Relaxed crystal structures

Zr7Pd3 (P63mc), relaxed in r2SCAN:
{"group": "P6_3mc", "cell": {"a": 9.122, "c": 5.919}, "sites": [["Zr", "2b", "1/3", "2/3", 0], ["Zr", "6c", 0.1332, 0.8668, 0.1246], ["Zr", "6c", 0.4585, 0.5415, 0.4085], ["Pd", "6c", 0.1911, 0.8089, 0.689]]}

Zr7Pd3 (P4/mmm), relaxed in r2SCAN:
{"group": "P4/mmm", "cell": {"a": 3.325, "c": 18.351}, "sites": [["Pd", "1a", 0, 0, 0], ["Zr", "2h", 0.5, 0.5, 0.0924], ["Zr", "2g", 0, 0, 0.2034], ["Pd", "2h", 0.5, 0.5, 0.2949], ["Zr", "2g", 0, 0, 0.3882], ["Zr", "1d", 0.5, 0.5, 0.5]]}
